Relaxed crystal structures

CaTi4O9 (P4/n), relaxed in HSE06:
{"group": "P4/n", "origin": 2, "cell": {"a": 8.445, "c": 4.993}, "sites": [["Ca", "2c", 0.25, 0.25, 0.3497], ["Ti", "8g", 0.035, 0.659, 0.1303], ["O", "2a", 0.25, 0.75, 0], ["O", "8g", 0.0037, 0.3214, 0.5489], ["O", "8g", 0.0428, 0.1442, 0.0246]]}

SrZr4O9 (P4/n), relaxed in HSE06:
{"group": "P4/n", "origin": 2, "cell": {"a": 8.167, "c": 5.219}, "sites": [["Sr", "2c", 0.25, 0.25, 0.2787], ["Zr", "8g", 0.0432, 0.6385, 0.2252], ["O", "2a", 0.25, 0.75, 0], ["O", "8g", -0.0088, 0.1686, 0.5085], ["O", "8g", 0.044, 0.1463, -0.0177]]}

MgZr4O9 (P4/n), relaxed in HSE06:
{"group": "P4/n", "origin": 2, "cell": {"a": 7.878, "c": 5.113}, "sites": [["Mg", "2c", 0.25, 0.25, 0.1686], ["Zr", "8g", 0.0666, 0.6219, 0.2334], ["O", "2a", 0.25, 0.75, 0], ["O", "8g", -0.0098, 0.3134, 0.3986], ["O", "8g", 0.0464, 0.154, -0.0691]]}

SrTi4O9 (P4/n), relaxed in HSE06:
{"group": "P4/n", "origin": 2, "cell": {"a": 8.499, "c": 5.394}, "sites": [["Sr", "2c", 0.25, 0.25, 0.3705], ["Ti", "8g", 0.0342, 0.6598, 0.1146], ["O", "2a", 0.25, 0.75, 0], ["O", "8g", 0.0001, 0.3236, 0.5881], ["O", "8g", 0.0414, 0.1434, 0.0306]]}

CaZr4O9 (P4/n), relaxed in HSE06:
{"group": "P4/n", "origin": 2, "cell": {"a": 8.072, "c": 5.176}, "sites": [["Ca", "2c", 0.25, 0.25, 0.2732], ["Zr", "8g", 0.0386, 0.6372, 0.2266], ["O", "2a", 0.25, 0.75, 0], ["O", "8g", 0.0004, 0.1665, 0.5129], ["O", "8g", 0.0479, 0.1483, -0.006]]}

BaTi4O9 (P4/n), relaxed in HSE06:
{"group": "P4/n", "origin": 2, "cell": {"a": 8.497, "c": 6.062}, "sites": [["Ba", "2c", 0.25, 0.25, 0.3975], ["Ti", "8g", 0.0328, 0.6604, 0.099], ["O", "2a", 0.25, 0.75, 0], ["O", "8g", -0.0022, 0.3269, 0.6352], ["O", "8g", 0.0405, 0.1429, 0.0314]]}
